Relaxed structures from a DFT study of the fcc Al(111) / 4 atomic planes of rock-salt TiN(001) / fcc Al(111) junction

They can include metastable forms and reference structures, such as a clean host or a free molecule. Learned potentials proposed many of the starting structures, and made any amorphous part.

The stack (Al115N40Ti40), relaxed in r2SCAN under constraints:
195
Lattice="5.7613 0 0 0 14.7725 0 0 0 43" pbc="T T F"
Al 2.871 0.053 6.5
Al 5.752 0.053 6.5
Al 1.431 2.515 6.5
Al 4.311 2.515 6.5
Al 2.871 4.977 6.5
Al 5.752 4.977 6.5
Al 1.431 7.439 6.5
Al 4.311 7.439 6.5
Al 2.871 9.901 6.5
Al 5.752 9.901 6.5
Al 1.431 12.363 6.5
Al 4.311 12.363 6.5
Al 2.871 1.699 8.784
Al 5.752 1.699 8.784
Al 1.431 4.161 8.784
Al 4.311 4.161 8.784
Al 2.871 6.623 8.784
Al 5.752 6.623 8.784
Al 1.431 9.085 8.784
Al 4.311 9.085 8.784
Al 2.871 11.548 8.784
Al 5.752 11.548 8.784
Al 1.431 14.01 8.784
Al 4.311 14.01 8.784
Al 1.429 0.9 11.022
Al 4.31 0.901 11.023
Al 2.871 13.177 11.045
Al 5.752 13.176 11.045
Al 2.87 3.347 11.059
Al 5.751 3.347 11.059
Al 1.43 5.846 11.093
Al 4.31 5.846 11.094
Al 2.871 8.261 11.134
Al 5.752 8.261 11.134
Al 1.431 10.739 11.058
Al 4.311 10.738 11.058
Al 2.867 0.075 13.253
Al 5.747 0.075 13.252
Al 2.869 4.948 13.345
Al 5.749 4.948 13.345
Al 1.426 2.519 13.378
Al 4.307 2.518 13.379
Al 2.867 9.964 13.352
Al 5.749 9.964 13.352
Al 1.427 12.416 13.384
Al 4.308 12.414 13.382
Al 1.426 7.462 13.571
Al 4.307 7.461 13.569
Al 2.871 3.055 15.764
Al 5.749 3.056 15.764
Al 2.869 5.996 15.817
Al 5.751 5.997 15.817
Al 2.87 8.881 15.825
Al 5.749 8.881 15.825
Al 2.867 11.802 15.768
Al 5.75 11.802 15.769
Al 2.869 0.024 15.884
Al 5.753 0.024 15.884
Ti 1.43 1.525 17.841
Ti 1.43 7.43 17.84
Ti 4.31 7.431 17.837
Ti 4.31 13.32 17.842
N 2.871 0.039 17.915
N 5.751 0.039 17.915
Ti 4.31 1.522 17.852
N 2.87 2.999 17.857
N 5.751 2.999 17.857
Ti 1.43 4.473 17.885
Ti 4.311 4.473 17.882
N 2.869 5.944 17.88
N 5.751 5.944 17.88
N 2.87 8.909 17.901
N 5.751 8.909 17.901
Ti 1.43 10.379 17.86
Ti 4.311 10.381 17.871
N 2.87 11.85 17.878
N 5.751 11.85 17.878
Ti 1.43 13.322 17.863
Ti 2.871 0.039 19.983
Ti 5.75 0.039 19.984
N 1.43 1.514 19.991
N 4.31 1.516 19.988
Ti 2.87 2.992 19.974
Ti 5.751 2.992 19.974
N 1.43 4.471 19.991
N 4.31 4.47 19.992
Ti 2.871 5.952 19.972
Ti 5.749 5.952 19.972
N 1.429 7.425 19.984
N 4.31 7.426 19.985
Ti 2.87 8.903 19.989
Ti 5.751 8.903 19.989
N 1.43 10.381 20.003
N 4.31 10.379 20
Ti 2.872 11.853 19.986
Ti 5.749 11.854 19.985
N 1.43 13.333 19.982
N 4.31 13.333 19.99
N 2.872 0.036 22.149
N 5.749 0.036 22.149
N 2.869 2.988 22.134
N 5.751 2.988 22.134
N 2.87 5.947 22.145
N 5.75 5.947 22.145
N 2.869 8.904 22.143
N 5.751 8.903 22.143
Ti 1.43 13.334 22.134
Ti 1.43 1.516 22.192
Ti 4.31 1.516 22.175
Ti 1.429 4.467 22.15
Ti 4.31 4.465 22.155
Ti 1.429 7.423 22.168
Ti 4.31 7.426 22.171
Ti 1.429 10.377 22.194
Ti 4.31 10.378 22.179
N 2.871 11.858 22.154
N 5.749 11.858 22.154
Ti 4.311 13.334 22.189
Ti 0.014 0.017 24.229
Ti 2.846 0.018 24.229
Ti 2.868 2.992 24.232
Ti 5.751 2.992 24.233
Ti 2.869 8.898 24.233
Ti 5.75 8.898 24.232
Ti 0.014 11.88 24.236
Ti 2.844 11.88 24.235
N 4.31 1.507 24.311
N 1.429 4.46 24.254
N 4.309 4.455 24.268
Ti 2.869 5.94 24.264
Ti 5.75 5.94 24.266
N 1.43 7.428 24.261
N 4.31 7.434 24.273
N 4.31 10.388 24.321
N 1.43 13.333 24.298
N 4.31 13.333 24.297
N 1.429 1.502 24.362
N 1.429 10.392 24.374
Al 4.312 1.507 26.346
Al 1.429 4.5 26.314
Al 4.31 4.477 26.316
Al 1.43 7.334 26.302
Al 4.31 7.362 26.305
Al 4.309 13.369 26.271
Al 1.428 1.687 26.393
Al 1.432 10.171 26.406
Al 4.307 10.41 26.354
Al 2.872 5.813 28.525
Al 5.749 5.811 28.527
Al 2.859 0.813 28.655
Al 5.759 0.809 28.654
Al 4.311 3.285 28.724
Al 5.761 10.749 28.716
Al 2.866 10.75 28.72
Al 1.433 13.17 28.699
Al 1.429 3.308 28.75
Al 1.428 8.319 28.771
Al 4.309 8.326 28.768
Al 4.312 13.155 28.844
Al 4.304 4.985 30.94
Al 1.426 0.057 31.002
Al 4.307 0.07 31.02
Al 2.867 2.496 31.004
Al 5.746 2.494 31.003
Al 1.424 4.988 30.951
Al 2.867 7.398 30.993
Al 5.745 7.397 30.993
Al 1.425 9.903 31.027
Al 4.306 9.908 31.033
Al 0.005 12.361 31.044
Al 2.851 12.361 31.043
Al 1.424 1.698 33.276
Al 4.305 1.698 33.276
Al 2.864 4.16 33.276
Al 5.745 4.16 33.276
Al 1.424 6.622 33.276
Al 4.305 6.622 33.276
Al 2.864 9.084 33.276
Al 5.745 9.084 33.276
Al 1.424 11.546 33.276
Al 4.305 11.546 33.276
Al 2.864 14.008 33.276
Al 5.745 14.008 33.276
Al 2.864 0.882 35.559
Al 5.745 0.882 35.559
Al 1.424 3.344 35.559
Al 4.305 3.344 35.559
Al 2.864 5.806 35.559
Al 5.745 5.806 35.559
Al 1.424 8.268 35.559
Al 4.305 8.268 35.559
Al 2.864 10.731 35.559
Al 5.745 10.731 35.559
Al 1.424 13.193 35.559
Al 4.305 13.193 35.559

The stack (Al117N40Ti40), relaxed in r2SCAN under constraints:
197
Lattice="5.7613 0 0 0 14.7725 0 0 0 43" pbc="T T F"
Al 1.426 1.093 6.5
Al 4.307 1.093 6.5
Al 2.867 3.555 6.5
Al 5.747 3.555 6.5
Al 1.426 6.017 6.5
Al 4.307 6.017 6.5
Al 2.867 8.479 6.5
Al 5.747 8.479 6.5
Al 1.426 10.941 6.5
Al 4.307 10.941 6.5
Al 2.867 13.404 6.5
Al 5.747 13.404 6.5
Al 2.867 0.277 8.784
Al 5.747 0.277 8.784
Al 1.426 2.739 8.784
Al 4.307 2.739 8.784
Al 2.867 5.202 8.784
Al 5.747 5.202 8.784
Al 1.426 7.664 8.784
Al 4.307 7.664 8.784
Al 2.867 10.126 8.784
Al 5.747 10.126 8.784
Al 1.426 12.588 8.784
Al 4.307 12.588 8.784
Al 2.864 2.001 10.994
Al 5.747 11.713 10.998
Al 1.439 14.24 11.015
Al 4.296 14.24 11.015
Al 5.745 1.978 11.05
Al 1.421 4.405 11.145
Al 4.308 4.404 11.146
Al 2.866 6.871 11.11
Al 5.746 6.876 11.116
Al 1.433 9.287 11.128
Al 4.299 9.287 11.131
Al 2.868 11.775 11.064
Al 5.75 13.311 13.149
Al 1.499 1.201 13.211
Al 4.231 1.207 13.207
Al 1.42 6.082 13.424
Al 4.308 6.081 13.426
Al 1.441 11.002 13.368
Al 4.291 11.002 13.368
Al 2.869 13.488 13.361
Al 2.861 3.646 13.575
Al 5.745 3.605 13.55
Al 2.864 8.544 13.556
Al 5.743 8.561 13.574
Al 5.737 0.168 15.074
Al 1.497 13.011 15.832
Al 4.213 13.012 15.836
Al 1.531 1.965 15.894
Al 4.178 1.961 15.894
Al 1.411 4.678 15.9
Al 4.298 4.677 15.899
Al 1.413 7.486 15.901
Al 4.295 7.487 15.901
Al 1.405 10.292 15.961
Al 4.297 10.293 15.96
Ti 5.734 0.107 17.93
N 1.411 1.596 17.946
N 4.296 1.595 17.945
N 1.415 13.397 17.916
N 4.292 13.396 17.917
Ti 2.853 0.113 18.001
Ti 2.854 3.106 18.027
Ti 5.734 3.097 18.003
N 1.414 4.569 18.004
N 4.293 4.569 18.004
Ti 2.854 6.036 18.02
Ti 5.734 6.033 18.019
N 1.413 7.491 18.023
N 4.294 7.491 18.022
Ti 2.853 8.956 17.983
Ti 5.734 8.958 17.977
N 1.413 10.435 18.035
N 4.293 10.435 18.035
Ti 2.853 11.895 18.022
Ti 5.734 11.903 18.012
N 2.853 0.112 20.079
N 5.734 0.111 20.079
Ti 1.409 1.59 20.069
Ti 4.299 1.589 20.07
N 2.854 3.069 20.119
N 5.734 3.07 20.11
Ti 1.413 4.554 20.108
Ti 4.294 4.553 20.108
N 2.853 6.023 20.141
N 5.734 6.023 20.14
Ti 1.413 7.499 20.133
Ti 4.294 7.499 20.133
N 2.853 8.974 20.134
N 5.734 8.973 20.133
Ti 1.413 10.442 20.116
Ti 4.294 10.442 20.117
N 2.854 11.93 20.123
N 5.734 11.929 20.116
Ti 1.409 13.407 20.063
Ti 4.297 13.406 20.062
Ti 2.854 0.114 22.254
Ti 5.734 0.114 22.267
N 1.413 1.588 22.254
N 4.294 1.588 22.254
Ti 2.853 3.067 22.273
Ti 5.734 3.066 22.276
N 1.413 4.542 22.288
N 4.294 4.542 22.288
Ti 2.854 6.017 22.303
Ti 5.734 6.017 22.302
N 1.413 7.499 22.288
N 4.294 7.499 22.288
Ti 2.854 8.975 22.315
Ti 5.734 8.975 22.316
N 1.413 10.454 22.286
N 4.294 10.454 22.286
Ti 2.854 11.935 22.282
Ti 5.734 11.936 22.28
N 1.413 13.411 22.256
N 4.294 13.412 22.256
N 2.853 0.117 24.375
N 5.734 0.117 24.382
Ti 1.414 1.586 24.386
Ti 4.293 1.586 24.386
N 2.853 3.057 24.362
N 5.734 3.056 24.36
Ti 1.413 4.536 24.433
Ti 4.294 4.536 24.432
N 2.854 6.025 24.408
N 5.734 6.025 24.408
Ti 1.413 7.495 24.388
Ti 4.295 7.495 24.389
N 2.854 8.973 24.439
N 5.735 8.973 24.44
Ti 1.413 10.452 24.402
Ti 4.294 10.452 24.401
N 2.854 11.937 24.363
N 5.734 11.937 24.361
Ti 1.414 13.424 24.396
Ti 4.293 13.424 24.396
Al 2.854 3.099 26.425
Al 5.734 3.101 26.425
Al 2.854 11.938 26.388
Al 5.735 11.935 26.388
Al 2.854 0.165 26.494
Al 5.735 0.164 26.493
Al 2.854 5.987 26.475
Al 5.735 5.988 26.476
Al 2.854 8.915 26.513
Al 5.734 8.916 26.513
Al 1.415 4.686 28.716
Al 4.296 4.687 28.716
Al 2.855 2.195 28.938
Al 5.735 2.195 28.938
Al 2.853 7.204 28.914
Al 5.734 7.204 28.913
Al 1.416 9.656 28.854
Al 4.296 9.656 28.853
Al 1.414 14.53 28.91
Al 4.295 14.53 28.91
Al 2.855 12.111 29.017
Al 5.736 12.111 29.017
Al 2.851 3.914 31.145
Al 5.732 3.914 31.145
Al 1.412 1.437 31.224
Al 4.293 1.437 31.224
Al 1.412 6.33 31.174
Al 4.293 6.33 31.174
Al 2.852 8.827 31.191
Al 5.733 8.826 31.191
Al 1.413 11.268 31.24
Al 4.294 11.268 31.24
Al 2.852 13.769 31.234
Al 5.733 13.77 31.234
Al 2.852 0.631 33.486
Al 5.732 0.631 33.486
Al 1.411 3.093 33.486
Al 4.292 3.093 33.486
Al 2.852 5.555 33.486
Al 5.732 5.555 33.486
Al 1.411 8.017 33.486
Al 4.292 8.017 33.486
Al 2.852 10.48 33.486
Al 5.732 10.48 33.486
Al 1.411 12.942 33.486
Al 4.292 12.942 33.486
Al 2.852 2.277 35.77
Al 5.732 2.277 35.77
Al 1.411 4.74 35.77
Al 4.292 4.74 35.77
Al 2.852 7.202 35.77
Al 5.732 7.202 35.77
Al 1.411 9.664 35.77
Al 4.292 9.664 35.77
Al 2.852 12.126 35.77
Al 5.732 12.126 35.77
Al 1.411 14.588 35.77
Al 4.292 14.588 35.77

The stack (Al114N40Ti40), relaxed in r2SCAN under constraints:
194
Lattice="5.7613 0 0 0 14.7725 0 0 0 43" pbc="T T F"
Al 1.427 0.339 6.5
Al 4.307 0.339 6.5
Al 2.867 2.801 6.5
Al 5.748 2.801 6.5
Al 1.427 5.263 6.5
Al 4.307 5.263 6.5
Al 2.867 7.726 6.5
Al 5.748 7.726 6.5
Al 1.427 10.188 6.5
Al 4.307 10.188 6.5
Al 2.867 12.65 6.5
Al 5.748 12.65 6.5
Al 1.427 1.986 8.784
Al 4.307 1.986 8.784
Al 2.867 4.448 8.784
Al 5.748 4.448 8.784
Al 1.427 6.91 8.784
Al 4.307 6.91 8.784
Al 2.867 9.372 8.784
Al 5.748 9.372 8.784
Al 1.427 11.834 8.784
Al 4.307 11.834 8.784
Al 2.867 14.296 8.784
Al 5.748 14.296 8.784
Al 2.864 1.205 11.034
Al 5.745 1.205 11.034
Al 2.864 6.086 11.032
Al 5.745 6.086 11.032
Al 1.427 8.529 11.033
Al 4.308 8.529 11.033
Al 1.424 3.631 11.053
Al 4.305 3.631 11.053
Al 2.865 11.042 11.057
Al 5.746 11.042 11.057
Al 1.427 13.452 11.092
Al 4.308 13.452 11.092
Al 1.423 0.398 13.265
Al 4.304 0.398 13.265
Al 1.42 5.28 13.34
Al 4.301 5.28 13.34
Al 1.424 10.121 13.27
Al 4.305 10.121 13.27
Al 2.863 2.904 13.419
Al 5.743 2.904 13.419
Al 2.86 7.658 13.392
Al 5.741 7.658 13.392
Al 2.863 12.644 13.498
Al 5.744 12.644 13.498
Al 1.423 2.044 15.607
Al 4.304 2.044 15.607
Al 1.424 8.403 15.618
Al 4.305 8.403 15.618
Al 1.425 11.21 15.697
Al 4.305 11.21 15.697
Al 1.424 14.02 15.687
Al 4.305 14.02 15.687
N 1.425 2.288 17.594
N 4.305 2.288 17.594
N 1.424 5.225 17.616
N 4.306 5.225 17.616
N 1.426 8.161 17.609
N 4.306 8.161 17.609
Ti 2.865 3.799 17.745
Ti 5.746 3.798 17.745
Ti 2.865 6.653 17.742
Ti 5.746 6.653 17.742
N 1.425 11.127 17.739
N 4.306 11.127 17.739
Ti 2.865 12.612 17.732
Ti 5.746 12.612 17.732
N 1.426 14.094 17.735
N 4.306 14.094 17.735
Ti 2.865 0.779 17.765
Ti 5.746 0.779 17.765
Ti 2.866 9.67 17.773
Ti 5.747 9.67 17.773
N 2.866 0.799 19.847
N 5.746 0.799 19.847
Ti 1.425 2.268 19.769
Ti 4.305 2.268 19.769
N 2.865 3.747 19.797
N 5.746 3.747 19.797
Ti 1.425 5.224 19.819
Ti 4.305 5.224 19.819
N 2.866 6.703 19.8
N 5.746 6.703 19.8
Ti 1.426 8.182 19.774
Ti 4.306 8.182 19.774
Ti 1.425 11.129 19.838
Ti 4.305 11.129 19.838
Ti 1.426 14.093 19.838
Ti 4.306 14.093 19.838
N 2.865 9.65 19.855
N 5.746 9.65 19.855
N 2.866 12.61 19.854
N 5.746 12.61 19.854
Ti 2.865 0.805 21.991
Ti 5.746 0.805 21.991
N 1.425 2.274 21.979
N 4.306 2.274 21.979
Ti 2.866 3.742 21.954
Ti 5.746 3.742 21.954
N 1.425 5.224 21.971
N 4.306 5.224 21.971
Ti 2.865 6.701 21.968
Ti 5.746 6.701 21.968
N 1.425 8.174 21.981
N 4.306 8.174 21.981
Ti 2.865 9.648 22.001
Ti 5.746 9.648 22.001
N 1.425 11.133 22.007
N 4.306 11.133 22.007
Ti 2.865 12.614 22.028
Ti 5.746 12.614 22.028
N 1.425 14.091 21.998
N 4.306 14.091 21.998
N 2.865 3.754 24.04
N 5.746 3.754 24.04
N 2.865 0.796 24.074
N 5.745 0.796 24.074
Ti 1.425 5.219 24.105
Ti 4.306 5.219 24.105
N 2.866 6.69 24.068
N 5.746 6.69 24.068
Ti 1.425 8.155 24.149
Ti 4.306 8.155 24.149
N 2.866 9.65 24.069
N 5.746 9.65 24.069
Ti 1.425 11.138 24.126
Ti 4.306 11.138 24.126
N 2.865 12.616 24.142
N 5.746 12.616 24.142
Ti 1.425 14.097 24.111
Ti 4.306 14.097 24.111
Ti 1.425 2.281 24.182
Ti 4.305 2.281 24.182
Al 2.866 9.626 26.101
Al 5.747 9.626 26.101
Al 2.865 0.844 26.156
Al 5.745 0.844 26.156
Al 2.865 3.723 26.152
Al 5.746 3.723 26.152
Al 2.865 6.632 26.198
Al 5.746 6.632 26.198
Al 2.866 12.678 26.227
Al 5.747 12.678 26.227
Al 1.427 2.291 28.434
Al 4.308 2.291 28.434
Al 2.864 4.798 28.632
Al 5.745 4.798 28.632
Al 1.425 7.234 28.597
Al 4.306 7.234 28.597
Al 1.425 12.111 28.614
Al 4.305 12.111 28.614
Al 2.865 14.562 28.638
Al 5.746 14.562 28.638
Al 2.864 9.683 28.735
Al 5.745 9.683 28.735
Al 2.86 1.493 30.864
Al 5.741 1.493 30.864
Al 1.422 3.911 30.896
Al 4.302 3.911 30.896
Al 2.862 6.403 30.926
Al 5.743 6.403 30.926
Al 1.421 13.788 30.936
Al 4.302 13.788 30.936
Al 1.422 8.85 30.966
Al 4.303 8.85 30.966
Al 2.862 11.348 30.952
Al 5.742 11.348 30.952
Al 1.421 0.669 33.211
Al 4.302 0.669 33.211
Al 2.862 3.131 33.211
Al 5.742 3.131 33.211
Al 1.421 5.593 33.211
Al 4.302 5.593 33.211
Al 2.862 8.056 33.211
Al 5.742 8.056 33.211
Al 1.421 10.518 33.211
Al 4.302 10.518 33.211
Al 2.862 12.98 33.211
Al 5.742 12.98 33.211
Al 1.421 2.316 35.495
Al 4.302 2.316 35.495
Al 2.862 4.778 35.495
Al 5.742 4.778 35.495
Al 1.421 7.24 35.495
Al 4.302 7.24 35.495
Al 2.862 9.702 35.495
Al 5.742 9.702 35.495
Al 1.421 12.164 35.495
Al 4.302 12.164 35.495
Al 2.862 14.626 35.495
Al 5.742 14.626 35.495

One of the parted halves (Al58N40Ti40), relaxed in r2SCAN with the first 24 atoms held:
138
Lattice="5.7613 0 0 0 14.7725 0 0 0 43" pbc="T T F"
Al 0.019 0.108 6.5
Al 2.9 0.108 6.5
Al 1.46 2.571 6.5
Al 4.34 2.571 6.5
Al 0.019 5.033 6.5
Al 2.9 5.033 6.5
Al 1.46 7.495 6.5
Al 4.34 7.495 6.5
Al 0.019 9.957 6.5
Al 2.9 9.957 6.5
Al 1.46 12.419 6.5
Al 4.34 12.419 6.5
Al 0.019 1.755 8.784
Al 2.9 1.755 8.784
Al 1.46 4.217 8.784
Al 4.34 4.217 8.784
Al 0.019 6.679 8.784
Al 2.9 6.679 8.784
Al 1.46 9.141 8.784
Al 4.34 9.141 8.784
Al 0.019 11.603 8.784
Al 2.9 11.603 8.784
Al 1.46 14.065 8.784
Al 4.34 14.065 8.784
Al 0.02 3.423 11.036
Al 2.901 3.423 11.036
Al 1.463 0.929 11.053
Al 4.343 0.929 11.053
Al 1.462 5.869 11.069
Al 4.342 5.869 11.069
Al 0.021 8.361 11.098
Al 2.902 8.361 11.098
Al 1.463 10.783 11.133
Al 4.344 10.783 11.133
Al 0.023 13.259 11.069
Al 2.903 13.259 11.069
Al 1.459 2.602 13.278
Al 4.34 2.602 13.278
Al 0.021 0.168 13.398
Al 2.902 0.168 13.398
Al 0.021 5.048 13.4
Al 2.901 5.048 13.4
Al 1.462 7.48 13.367
Al 4.343 7.48 13.367
Al 1.462 12.491 13.373
Al 4.343 12.491 13.373
Al 0.02 9.987 13.562
Al 2.901 9.987 13.562
Al 1.47 5.6 15.823
Al 4.35 5.6 15.823
Al 1.469 14.363 15.818
Al 4.35 14.363 15.818
Al 1.472 2.589 15.928
Al 4.352 2.589 15.929
Al 1.471 8.536 15.867
Al 4.351 8.536 15.867
Al 1.471 11.433 15.872
Al 4.352 11.433 15.872
Ti 0.031 4.083 17.847
Ti 2.912 4.083 17.847
Ti 0.031 9.983 17.811
Ti 2.912 9.983 17.811
Ti 0.031 1.103 17.85
Ti 2.912 1.103 17.85
Ti 0.031 7.032 17.878
Ti 2.912 7.032 17.878
Ti 0.031 12.93 17.87
Ti 2.912 12.931 17.87
N 1.471 2.594 17.994
N 4.352 2.594 17.994
N 1.471 5.556 17.964
N 4.352 5.556 17.965
N 1.471 8.501 17.99
N 4.352 8.501 17.989
N 1.472 11.459 17.996
N 4.352 11.459 17.996
N 1.472 14.405 17.969
N 4.352 14.405 17.969
N 0.031 1.116 20.033
N 2.912 1.116 20.033
N 0.031 4.072 20.031
N 2.912 4.072 20.032
N 0.031 7.028 20.039
N 2.912 7.028 20.039
N 0.031 9.981 20.036
N 2.912 9.981 20.036
N 0.031 12.934 20.04
N 2.912 12.934 20.04
Ti 1.472 2.594 20.055
Ti 4.352 2.594 20.055
Ti 1.472 5.55 20.056
Ti 4.352 5.55 20.056
Ti 1.471 8.51 20.066
Ti 4.352 8.51 20.066
Ti 1.472 11.453 20.068
Ti 4.353 11.453 20.068
Ti 1.472 14.41 20.06
Ti 4.352 14.41 20.06
Ti 0.032 1.118 22.209
Ti 2.912 1.118 22.209
N 1.472 2.594 22.2
N 4.352 2.594 22.2
Ti 0.031 4.07 22.209
Ti 2.912 4.07 22.209
N 1.472 5.548 22.202
N 4.352 5.548 22.202
Ti 0.031 7.026 22.202
Ti 2.912 7.026 22.203
N 1.472 8.505 22.207
N 4.352 8.505 22.207
Ti 0.031 9.981 22.217
Ti 2.912 9.981 22.217
N 1.472 11.457 22.208
N 4.352 11.457 22.208
Ti 0.031 12.935 22.208
Ti 2.912 12.935 22.208
N 1.472 14.413 22.204
N 4.352 14.413 22.204
Ti 1.472 2.595 24.224
Ti 4.352 2.595 24.224
Ti 1.472 5.547 24.223
Ti 4.352 5.547 24.223
Ti 1.472 8.503 24.227
Ti 4.353 8.503 24.227
Ti 1.471 11.458 24.229
Ti 4.352 11.458 24.229
Ti 1.472 14.414 24.225
Ti 4.353 14.414 24.225
N 0.031 1.117 24.41
N 2.912 1.117 24.41
N 0.031 4.073 24.41
N 2.912 4.073 24.41
N 0.031 7.025 24.408
N 2.912 7.025 24.408
N 0.031 9.98 24.418
N 2.912 9.98 24.418
N 0.031 12.936 24.412
N 2.912 12.936 24.412

One of the parted halves (Al60), relaxed in r2SCAN with the first 24 atoms held:
60
Lattice="5.7613 0 0 0 14.7725 0 0 0 43" pbc="T T F"
Al 0 1.72 33.362
Al 2.881 1.72 33.362
Al 1.44 4.182 33.362
Al 4.321 4.182 33.362
Al 0 6.644 33.362
Al 2.881 6.644 33.362
Al 1.44 9.106 33.362
Al 4.321 9.106 33.362
Al 0 11.568 33.362
Al 2.881 11.568 33.362
Al 1.44 14.03 33.362
Al 4.321 14.03 33.362
Al 1.44 0.904 35.645
Al 4.321 0.904 35.645
Al 0 3.366 35.645
Al 2.881 3.366 35.645
Al 1.44 5.828 35.645
Al 4.321 5.828 35.645
Al 0 8.29 35.645
Al 2.881 8.29 35.645
Al 1.44 10.752 35.645
Al 4.321 10.752 35.645
Al 0 13.214 35.645
Al 2.881 13.214 35.645
Al 2.871 1.688 26.408
Al 5.752 1.688 26.409
Al 1.43 4.149 26.41
Al 4.311 4.15 26.412
Al 2.87 6.612 26.412
Al 5.75 6.612 26.41
Al 1.43 9.074 26.411
Al 4.31 9.074 26.411
Al 2.873 11.536 26.412
Al 5.754 11.536 26.412
Al 1.432 13.998 26.411
Al 4.313 13.998 26.411
Al 1.432 0.876 28.751
Al 4.313 0.876 28.751
Al 2.872 3.338 28.751
Al 5.753 3.338 28.751
Al 1.432 5.8 28.751
Al 4.313 5.8 28.751
Al 2.871 8.262 28.751
Al 5.752 8.262 28.752
Al 1.432 10.724 28.752
Al 4.313 10.724 28.752
Al 2.873 13.186 28.751
Al 5.754 13.186 28.751
Al 2.877 0.066 31.058
Al 5.758 0.066 31.059
Al 1.435 2.528 31.059
Al 4.316 2.528 31.058
Al 2.876 4.99 31.059
Al 5.757 4.99 31.059
Al 1.436 7.452 31.059
Al 4.316 7.452 31.059
Al 2.877 9.914 31.06
Al 5.757 9.914 31.059
Al 1.436 12.376 31.059
Al 4.317 12.377 31.059
